Relaxed point defects in V3B2 (P4/mbm)

Each is one defect in a periodic cell, named by the atoms that it adds and removes. Nearby atoms may have rearranged, and its site needn't be the most stable one. Unless it was free, the lattice is the bulk crystal's, which may come from another functional.

One interstitial O atom (B32OV48), relaxed in PBEsol with the lattice free:
81
Lattice="-5.6803 -5.6802 -6.0128 -5.6803 5.6803 -6.0127 5.6803 5.6803 -6.0127" pbc="T T T"
V -2.852 2.852 -15.039
B -6.329 3.489 -15.041
B -3.485 5.047 -15.025
V -6.723 1.854 -13.556
V -4.687 3.86 -13.534
V -1.866 4.657 -13.495
V -3.873 6.692 -13.517
B -7.932 0.647 -12.072
B -5.052 2.239 -12.072
V -0.016 0.003 -12.02
B -2.226 0.64 -12.026
V -2.859 2.834 -12.012
B -6.333 3.473 -12.026
B -0.649 3.466 -12.005
B -3.501 5.05 -12.01
V -0.016 5.683 -11.992
B -2.233 6.317 -12.005
B -0.649 9.169 -12.01
V -7.518 -0.994 -10.519
V -1.858 -1 -10.519
O -5.696 0.003 -10.519
V -9.534 1.007 -10.519
V -3.873 1 -10.519
V -6.693 1.826 -10.519
V -1.032 1.819 -10.519
V -4.692 3.841 -10.519
V 1.002 3.847 -10.519
V -1.852 4.666 -10.519
V -3.88 6.7 -10.519
V -1.033 7.52 -10.519
V 1.001 9.548 -10.519
B -6.34 -2.233 -8.966
B -3.46 -0.641 -8.966
V -0.016 0.003 -9.019
B -7.932 0.647 -8.966
B -2.226 0.64 -9.012
B -5.052 2.239 -8.966
B 0.618 2.198 -9.028
V -2.859 2.834 -9.026
B -6.333 3.473 -9.012
B -0.649 3.466 -9.033
B -3.501 5.05 -9.028
B 2.201 5.05 -9.033
V -0.016 5.683 -9.046
B -2.233 6.317 -9.033
B 0.618 7.9 -9.033
V -5.696 0.003 -8.733
V -6.704 -3.854 -7.504
V -4.669 -1.847 -7.482
V -1.839 -1.005 -7.504
V -3.845 1.03 -7.482
V -1.024 1.826 -7.521
V -6.723 1.854 -7.482
V 1.011 3.833 -7.544
V -4.687 3.86 -7.504
V -1.866 4.657 -7.544
V 3.841 4.675 -7.521
V -3.873 6.692 -7.521
V 1.835 6.71 -7.544
V -0.016 5.683 -6.293
B -0.659 3.447 -6.059
B 2.221 5.04 -6.059
B -5.062 -3.482 -5.998
V -2.847 -2.841 -5.999
B -3.479 -0.63 -5.992
V -0.016 0.003 -6.007
B -2.21 0.637 -5.998
B -5.062 2.22 -5.992
B 0.621 2.214 -6.013
V 2.816 2.847 -5.999
V -2.852 2.852 -5.999
B -3.485 5.047 -6.013
V -1.831 -1.013 -4.506
V -3.86 1.021 -4.506
V -1.019 1.846 -4.506
V 0.982 3.861 -4.506
V -2.847 -2.841 -3.013
V -0.016 0.003 -3.006
B -2.21 0.637 -3.015
B 0.621 2.214 -3
V 2.816 2.847 -3.013
